Relaxed structures: P21/m HfTe3(001) on Im-3m Nb(110)

2 cells of HfTe3(001) on 6 of Nb(110), with [100] along [1-1-1]; the film is strained by +2.6% and −3.3% in the plane and −0.2% along its normal. The learned potential PET-MAD placed the film on the substrate, for up to three pairs of terminations. DFT then relaxed up to 6 Å on each side of the interface, with the rest of the substrate held and the rest of the film rigid, and the same atoms of each slab alone.

The interface (8 Hf, 30 Nb and 24 Te atoms), relaxed in r2SCAN+rVV10:
62
Lattice="-5.7058 0 0 0 -8.0692 0 0 0 43.2" pbc="T T F"
Nb -3.806 -5.383 7.466
Nb -0.953 -5.383 7.466
Nb -4.757 -2.694 7.466
Nb -1.904 -2.694 7.466
Nb -2.855 -0.004 7.466
Nb -0.003 -0.004 7.466
Nb -4.757 -6.726 9.692
Nb -1.904 -6.726 9.692
Nb -2.855 -4.036 9.692
Nb -0.002 -4.036 9.692
Nb -3.806 -1.346 9.692
Nb -0.953 -1.346 9.692
Nb -3.804 -5.38 12.039
Nb -0.951 -5.38 12.039
Nb -4.755 -2.69 12.039
Nb -1.902 -2.69 12.039
Nb -2.853 0 12.039
Nb 0 0 12.039
Nb -4.75 -6.729 14.268
Nb -1.906 -6.72 14.268
Nb -5.695 -4.022 14.374
Nb -2.845 -4.013 14.388
Nb -3.811 -1.367 14.388
Nb -0.96 -1.359 14.374
Nb -0.074 -8.03 16.521
Nb -0.876 -5.422 16.52
Nb -2.915 -8.012 16.593
Nb -3.741 -5.44 16.592
Nb -4.765 -2.702 16.787
Nb -1.89 -2.681 16.787
Te -2.042 -4.725 18.973
Te -4.614 -0.66 18.973
Te -4.915 -4.689 19.072
Te -1.741 -0.696 19.073
Hf -3.329 -6.728 20.716
Hf -3.329 -2.693 20.655
Te -0.473 -6.728 21.836
Te -0.474 -2.694 21.834
Te -3.332 -4.704 22.793
Te -3.323 -0.682 22.793
Hf -0.474 -4.71 23.999
Hf -0.474 -0.676 23.999
Te -1.888 -6.69 25.618
Te -1.888 -2.655 25.618
Te -4.8 -6.771 25.674
Te -4.8 -2.736 25.674
Te -3.34 -4.678 29.009
Te -3.34 -0.643 29.009
Te -0.55 -4.741 29.077
Te -0.55 -0.707 29.077
Hf -1.966 -6.724 30.69
Hf -1.966 -2.689 30.69
Te -4.81 -6.729 31.883
Te -4.81 -2.694 31.883
Te -1.96 -4.706 32.855
Te -1.96 -0.671 32.855
Hf -4.814 -4.71 34.052
Hf -4.814 -0.676 34.052
Te -3.418 -6.722 35.697
Te -0.524 -6.737 35.673
Te -3.418 -2.687 35.697
Te -0.524 -2.703 35.673

The strained slab of P21/m HfTe3(001) alone (8 Hf and 24 Te atoms), relaxed in r2SCAN+rVV10:
32
Lattice="-5.7058 0 0 0 -8.0692 0 0 0 30.24" pbc="T T F"
Te -4.72 -4.71 6.721
Te -1.935 -4.716 6.745
Te -4.72 -0.675 6.721
Te -1.935 -0.681 6.745
Hf -3.333 -6.731 8.431
Hf -3.333 -2.696 8.431
Te -0.477 -6.731 9.617
Te -0.477 -2.696 9.617
Te -3.334 -4.713 10.575
Te -3.334 -0.679 10.575
Hf -0.478 -4.713 11.773
Hf -0.478 -0.679 11.773
Te -4.804 -6.774 13.447
Te -1.893 -6.693 13.392
Te -4.804 -2.74 13.447
Te -1.893 -2.658 13.392
Te -3.345 -4.681 16.782
Te -3.345 -0.646 16.782
Te -0.555 -4.744 16.85
Te -0.555 -0.71 16.85
Hf -1.971 -6.727 18.463
Hf -1.971 -2.692 18.463
Te -4.815 -6.732 19.656
Te -4.815 -2.697 19.656
Te -1.965 -4.709 20.628
Te -1.965 -0.674 20.628
Hf -4.819 -4.713 21.825
Hf -4.819 -0.679 21.825
Te -0.529 -6.74 23.447
Te -0.529 -2.706 23.447
Te -3.422 -6.725 23.471
Te -3.422 -2.69 23.471
